Relaxed surfaces of Ir3B2 (Fdd2)

Miller indices refer to the conventional cell with roughly a = 10.2 Å, b = 12.2 Å, c = 3.9 Å. A slab's termination, or an adsorbate's site, needn't be the most stable one. Unless it was free, the lattice is the bulk crystal's, which may come from another functional.

A (100) slab (12 B and 18 Ir atoms), relaxed in r2SCAN:
30
Lattice="3.8878 0 0 -1.9439 6.0423 0 0 0 28.6838" pbc="T T F"
B 2.936 0.94 7.348
Ir 1.013 0.954 8.036
Ir 0.983 4.998 8.03
Ir -0.914 2.917 8.144
B -0.967 5.033 8.817
B 1.851 2.06 9.668
Ir 1.908 4.02 10.487
Ir -0.054 6.021 10.535
Ir -0.065 2.03 10.648
B -0.05 3.995 11.425
B 1.039 1.02 12.205
Ir -0.901 5.104 13.024
Ir 2.989 1.05 13.144
Ir 1.015 3.08 13.06
B 1.032 5.117 13.946
B 0.06 2.095 14.738
Ir 0.073 4.072 15.54
Ir 0.043 0.059 15.624
Ir 2.015 2.083 15.66
B 2.011 4.041 16.479
B 2.865 0.973 17.258
Ir 0.907 5.051 18.036
Ir 2.862 3 18.149
Ir 0.936 0.999 18.196
B -1.065 5.081 19.016
B 1.949 2.012 19.867
Ir 0.058 5.938 20.539
Ir 1.985 3.975 20.648
Ir 0.011 1.977 20.654
B 0.02 3.962 21.336

A (331) slab (20 B and 30 Ir atoms), relaxed in r2SCAN with the first 20 atoms held:
50
Lattice="7.7183 0 0 -3.3121 7.1486 0 0 0 24.5205" pbc="T T F"
Ir 6.193 1.049 10.366
Ir 0.027 3.364 10.438
B 3.289 4.631 10.403
Ir 1.473 5.79 10.388
B 5.679 3.039 10.903
B -1.832 6.258 11.465
B 5.339 0.021 12.042
Ir 0.926 1.195 12.003
Ir 3.802 5.969 11.971
Ir 2.418 3.551 12.063
Ir -1.464 4.429 12.541
Ir -0.057 6.836 12.519
Ir 4.808 2.003 12.591
B 0.351 3.27 12.555
B 2.742 1.678 13.055
B 2.949 4.897 13.618
Ir 0.865 4.608 14.123
Ir -0.52 2.19 14.215
B -0.91 5.809 14.194
Ir 2.395 6.982 14.155
B -0.613 1.845 7.553
Ir 5.072 1.492 7.65
B 3.557 2.873 7.747
Ir -0.996 3.919 7.881
Ir 0.428 6.277 7.869
Ir 1.408 2.443 8.17
B -1.61 6.055 8.179
Ir 3.036 4.773 8.303
Ir 4.275 7.101 8.252
B 0.927 4.408 8.584
B 4.401 0.463 9.33
Ir 2.287 0.215 9.819
B 0.545 1.387 9.823
Ir 3.863 2.569 9.838
Ir 5.342 4.927 9.922
Ir 1.886 0.637 14.722
B 5.159 1.962 14.715
Ir 3.315 3.025 14.69
Ir 4.76 5.439 14.688
B 7.542 0.315 15.164
B -0.045 3.566 15.927
Ir 4.27 0.925 16.336
Ir 5.599 3.256 16.298
Ir -0.522 5.581 16.274
B 2.427 1.908 16.414
B 3.98 4.538 16.491
Ir 0.39 1.66 16.7
Ir 1.894 4.05 16.753
B 1.386 6.127 16.832
Ir 3.382 6.481 16.807

A (131) slab (16 B and 24 Ir atoms), relaxed in r2SCAN with the first 16 atoms held:
40
Lattice="5.4168 0 0 2.0928 8.1325 0 0 0 24.8901" pbc="T T F"
Ir 4.652 0.292 10.733
Ir 6.117 5.707 10.726
Ir 5.47 2.958 10.755
Ir 2.013 1.034 11.4
Ir 2.761 3.72 11.442
Ir 3.339 6.448 11.395
B 3.912 1.954 11.83
B 6.916 7.015 12.338
B 1.204 2.755 12.552
B 3.51 4.999 12.964
Ir 4.721 3.279 13.423
Ir 5.35 5.996 13.429
Ir 4.074 0.529 13.451
Ir 1.366 1.292 14.138
Ir 1.944 4.019 14.091
Ir 2.711 6.738 14.097
B 3.789 7.554 7.357
B 4.31 1.733 7.885
Ir 6.102 2.737 8.134
Ir 7.417 8.102 8.13
Ir 1.51 5.432 8.204
Ir 2.656 0.704 8.546
Ir 3.38 3.516 8.58
Ir 4.178 6.141 8.742
B 5.314 4.382 9.056
B 0.815 1.265 9.619
B 2.628 5.17 9.866
B 4.922 7.447 10.241
B 4.605 7.687 14.502
B 5.263 0.284 15.229
B 5.603 4.803 15.199
B 2.346 2.459 15.616
Ir 4.029 3.733 16.164
Ir 4.655 6.458 16.193
Ir 3.662 0.99 16.374
Ir 1.743 6.723 16.591
Ir 1.305 3.908 16.711
Ir 1.028 0.955 16.789
B 3.005 5.267 16.997
B 5.121 2.386 17.151

A (531) slab (28 B and 42 Ir atoms), relaxed in r2SCAN with the first 28 atoms held:
70
Lattice="8.3975 0 0 1.6478 8.6297 0 0 0 25.7079" pbc="T T F"
Ir 2.941 4.861 10.549
Ir 8.551 4.878 10.483
B 1.618 6.545 10.624
B 1.469 0.653 11.611
Ir 5.702 2.264 11.712
Ir 8.49 2.321 11.675
Ir 2.878 2.236 11.771
B 1.517 3.89 11.824
B 4.366 5.495 11.992
Ir 5.851 7.145 12.122
Ir 3.027 7.192 12.077
Ir 8.639 7.128 12.188
B 5.668 0.182 12.263
B 7.167 2.92 13.25
Ir 5.79 4.588 13.314
Ir 3.002 4.531 13.351
Ir 8.576 4.503 13.41
B 7.215 6.157 13.463
B 1.666 7.762 13.631
Ir 7.077 0.83 13.716
Ir 1.503 0.782 13.761
Ir 4.291 0.765 13.827
B 2.968 2.449 13.902
B 4.467 5.187 14.889
Ir 5.876 6.77 15.049
Ir 8.699 6.798 14.99
Ir 3.09 6.855 14.953
B 4.515 8.424 15.102
Ir 8.35 0.331 7.428
Ir 5.442 0.413 7.541
B 6.941 1.83 7.514
Ir 4.467 8.617 7.509
B 8.636 4.752 8.359
Ir 7.181 6.311 8.426
B 8.581 7.824 8.416
Ir 1.624 6.281 8.527
B 1.441 1.137 8.606
Ir 4.358 6.406 8.606
Ir 8.399 2.759 8.703
B 4.265 4.332 8.817
Ir 5.579 2.725 8.865
Ir 2.898 2.641 9.006
B 5.875 6.95 9.982
Ir 0.088 0.004 10.096
Ir 2.848 0.053 10.111
Ir 7.296 8.501 10.14
B 4.289 1.607 10.169
B 7.062 3.186 10.302
Ir 5.733 4.895 10.445
B 5.746 1.323 15.304
Ir 4.383 3.076 15.34
Ir 1.589 3.032 15.381
Ir 7.179 3.026 15.38
B 8.74 4.738 15.539
Ir 4.398 0.346 16.642
B 7.249 7.307 16.602
Ir 7.177 0.331 16.726
Ir 1.578 0.367 16.675
B 8.638 1.949 16.724
B 1.946 7.4 16.716
B 3.044 3.742 16.904
Ir 4.464 5.324 16.948
Ir 7.329 5.262 17.079
Ir 1.695 5.371 17.061
B 5.845 3.791 17.2
B 5.806 1.119 18.05
Ir 4.43 2.604 18.13
Ir 1.734 2.722 18.093
Ir 7.281 2.67 18.177
B 8.767 4.249 18.232
